Relaxed structures: P42/nmc HgI2(001) on I4/mmm Ca4P2O(001)

1 cell of HgI2(001) on 1 of Ca4P2O(001), with [010] along [010]; the film is strained by +1.8% and +1.8% in the plane and −2.4% along its normal. The learned potential PET-MAD placed the film on the substrate, for up to three pairs of terminations. DFT then relaxed up to 6 Å on each side of the interface, with the rest of the substrate held and the rest of the film rigid, and the same atoms of each slab alone.

The interface (12 Ca, 4 Hg, 8 I, 3 O and 6 P atoms), relaxed in r2SCAN+rVV10:
33
Lattice="4.4829 0 0 0 4.4829 0 0 0 57.6" pbc="T T F"
Ca 0.003 0.005 6.751
P 2.236 2.239 7.2
O 4.482 4.481 9.221
Ca 4.48 2.241 9.264
Ca 2.239 4.482 9.262
P 2.241 2.241 11.321
Ca 0 0 11.88
Ca 2.241 2.241 14.184
P 0 0 14.743
Ca 2.241 0 16.784
Ca 0 2.241 16.784
O 2.241 2.241 16.784
P 0 0 18.825
Ca 2.241 2.241 19.385
Ca 0 0 21.688
P 2.241 2.241 22.247
Ca 2.241 0.003 24.291
Ca 0 2.235 24.298
O 4.482 4.475 24.317
P 2.243 2.244 26.271
Ca 4.475 4.463 26.905
I 2.219 0.828 29.17
Hg 2.172 3.64 31.393
I 4.427 2.297 32.639
I 2.192 0.198 35.294
Hg 4.441 0.196 37.025
I 4.417 2.439 38.753
I 2.194 0.203 41.429
Hg 2.186 2.447 43.157
I 4.435 2.444 44.888
I 2.205 0.208 47.477
Hg 4.45 0.191 49.202
I 4.419 2.437 50.929

The strained slab of P42/nmc HgI2(001) alone (4 Hg and 8 I atoms), relaxed in r2SCAN+rVV10:
12
Lattice="4.4829 0 0 0 4.4829 0 0 0 35.84" pbc="T T F"
I 2.156 0.177 7.075
Hg 2.202 2.42 8.802
I 4.436 2.419 10.529
I 2.19 0.176 13.13
Hg 4.439 0.174 14.861
I 4.415 2.417 16.589
I 2.192 0.181 19.265
Hg 2.184 2.425 20.993
I 4.433 2.422 22.724
I 2.204 0.186 25.313
Hg 4.449 0.169 27.039
I 4.417 2.415 28.765
